Ni5GaSe2 (I4/mmm)

The starting structure is a guess, made by putting other elements into another crystal's structure, and relaxing or resizing it with learned potentials.

Method
Structure relaxed by r2SCAN+rVV10 in our DFT code. Also run on that structure: the hybrid HSE06 (our DFT code) and the hybrid HISS (our DFT code). Relaxed separately: rVV10 (our DFT code).

Computing times, on virtual CPUs of a shared AMD EPYC server
Method | k-points | One run
r2SCAN+rVV10 (our DFT code) | 10×10×10 | 86 s on 1 CPU
r2SCAN+rVV10 (VASP) | 10×10×10 | not given
rVV10 (our DFT code) | 10×10×10 | 63 s on 1 CPU
MS0 (VASP) | 10×10×10 | not given
r2SCAN (our DFT code) | 10×10×10 | 53 s on 1 CPU
HISS (our DFT code) | 10×10×10 | 73 s on 16 CPUs
HSE06 (our DFT code) | 10×10×10 | 64 s on 16 CPUs
PBEsol+DMFT (w2dynamics) | 10×10×10 | not given
One run is the wall time to compute the 8-atom cell from scratch, at fixed geometry with those k-points, plus any analysis of its bands, orbitals and charges, which differs between methods. DMFT's k-points and times are for primitive cells, which can have fewer atoms, and one run covers its bands and all the iterations of its loop.

The properties listed below are for a state with no moment on Ni. HSE06 tends to make a metal's bands too wide and its moments too large, so a GGA is often nearer to measurement. HISS tends to make a metal's bands too wide and its moments too large, so a GGA is often nearer to measurement. HISS is a doubly range-separated hybrid on PBE, with exact exchange only at middle range. The density of states is a broadened average over interpolated bands, and can be 20% or more from the value at the Fermi level itself.

Structure
The crystal is tetragonal (I4/mmm). Its primitive cell in POSCAR format:
Ni5GaSe2
1.0
0 -3.549 0
-3.549 0 0
1.7745 -1.7745 -9.1508
Ni Ga Se
5 1 2
Direct
0 0 0
0.5963 0.9037 0.8073
0.4037 0.0963 0.1927
0.0963 0.4037 0.8073
0.9037 0.5963 0.1927
0.5 0.5 0
0.1766 0.8234 0.6468
0.8234 0.1766 0.3532

Stability
At 0 K, rVV10 finds no imaginary vibration at the zone centre.

Properties
Property | Method and value
Formation energy (eV/atom) | r2SCAN+rVV10 gives −0.356, rVV10 gives −0.296
Volume per atom (Å³) | r2SCAN+rVV10 gives 14.41, rVV10 gives 15.17
Bulk modulus (GPa) | rVV10 gives 59
Density of states at E_F (states/eV per atom) | r2SCAN+rVV10 gives 0.51, HSE06 gives 0.32, rVV10 gives 0.58, HISS gives 0.31
Shear modulus (GPa) | rVV10 gives 32
Highest phonon at Γ (cm⁻¹) | rVV10 gives 287

It has no band gap in r2SCAN+rVV10, and the states at the Fermi level are mainly Ni d. It has none in HISS or HSE06 either. Dynamical mean-field theory (PBEsol+DMFT in w2dynamics; U = 8.5 eV and J = 0.93 eV on Ni d; a static U of 3 eV on Se p) describes the paramagnet at 600 K. Such results depend on U and J, and some true Mott insulators stay metals. The paramagnet is a Fermi liquid. It has a mass enhancement of 1.4 and no large unscreened d moment.